Relaxed surfaces of InScTe3 (R3m)

Miller indices refer to the conventional cell with roughly a = 4.2 Å, c = 32.1 Å. A slab's termination, or an adsorbate's site, needn't be the most stable one. Unless it was free, the lattice is the bulk crystal's, which may come from another functional.

A (0001) slab (2 In, 2 Sc and 6 Te atoms), relaxed in r2SCAN+rVV10 with the first 4 atoms held:
10
Lattice="4.2847 0 0 -2.1423 3.7106 0 0 0 32.5095" pbc="T T F"
In 2.142 1.237 13.346
Te 0 0 14.687
Te 0 2.474 17.822
Sc 2.142 1.237 19.31
Te 0 0 7.466
Sc 0 2.474 8.927
Te 2.142 1.237 10.621
Te 0 0 20.987
In 0 0 23.714
Te 0 2.474 25.083

A (10-17) slab (12 In, 12 Sc and 36 Te atoms), relaxed in r2SCAN+rVV10 with the first 30 atoms held:
60
Lattice="8.5693 0 0 -2.1423 13.511 0 0 0 31.9917" pbc="T T F"
Te 2.142 12.759 12.054
Te 6.427 12.759 12.054
Te 2.142 8.75 12.178
Te 6.427 8.75 12.178
Sc 0 10.685 12.174
Sc 4.285 10.685 12.174
In 2.142 3.729 13.147
In 6.427 3.729 13.147
Te 0 5.551 13.237
Te 4.285 5.551 13.237
Te 2.142 1.625 14.903
Te 6.427 1.625 14.903
Te 0 11.128 15.027
Te 4.285 11.128 15.027
Sc 2.142 13.063 15.022
Sc 6.427 13.063 15.022
In 0 6.107 15.996
In 4.285 6.107 15.996
Te 2.142 7.929 16.086
Te 6.427 7.929 16.086
Te 0 4.003 17.752
Te 4.285 4.003 17.752
Sc 2.142 1.93 17.871
Sc 6.427 1.93 17.871
Te -2.142 13.506 17.875
Te 2.142 13.506 17.875
In 2.142 8.484 18.844
In 6.427 8.484 18.844
Te 0 10.307 18.935
Te 4.285 10.307 18.935
Te 4.596 0.622 7.477
Te 8.244 0.588 7.486
In 0 13.14 7.68
Te 0 8.143 7.913
Te 4.287 6.631 8.985
Te 0.002 10.627 9.161
Te 4.283 10.779 9.18
Sc 2.485 8.659 9.42
Sc 6.085 8.663 9.419
In -0.045 1.292 10.187
In 4.328 1.299 10.181
Te 2.137 3.09 10.377
Te 6.432 3.171 10.374
Te 2.144 6.212 20.364
Te 6.428 6.235 20.386
Te 2.144 2.304 20.725
Te 6.429 2.267 20.73
Sc -0.034 4.198 20.732
Sc 4.322 4.198 20.732
In -0.003 10.842 21.791
In 4.286 10.857 21.839
Te 2.125 12.569 22.081
Te 6.442 12.577 22.065
Sc 2.136 6.673 23.128
Sc 6.432 6.664 23.158
Te -0.004 8.597 23.455
Te 4.287 8.593 23.466
In 2.138 1.025 23.624
Te 0.011 4.725 23.554
Te 4.273 4.734 23.555

A (1 0 -1 10) slab (6 In, 6 Sc and 18 Te atoms), relaxed in r2SCAN+rVV10 with the first 15 atoms held:
30
Lattice="4.2847 0 0 0 16.1422 0 0 0 29.9826" pbc="T T F"
Te 0 3.919 12.166
Te 0 10.332 12.219
In 2.142 8.523 12.451
Sc 2.142 1.9 12.65
Te 0 16.138 12.995
Te 2.142 6.763 14.551
Te 2.142 13.176 14.603
In 0 11.366 14.836
Sc 0 4.743 15.034
Te 2.142 2.839 15.38
Te 0 9.606 16.935
Te 0 16.019 16.987
In 2.142 14.21 17.22
Sc 2.142 7.586 17.418
Te 0 5.682 17.764
Te 0 4.65 7.385
In 2.142 2.838 7.851
Te 2.142 0.842 9.727
Te 2.142 7.475 9.801
In 0 5.671 10.07
Te 2.142 13.259 10.42
Sc 0 15.009 10.428
Te 2.142 12.242 19.105
In 0 1.037 19.661
Te 2.142 2.751 19.73
Sc 0 10.306 19.845
Te 2.142 8.433 20.166
Te 0 15.2 21.647
Sc 2.142 13.264 21.719
Te 0 11.469 22.481
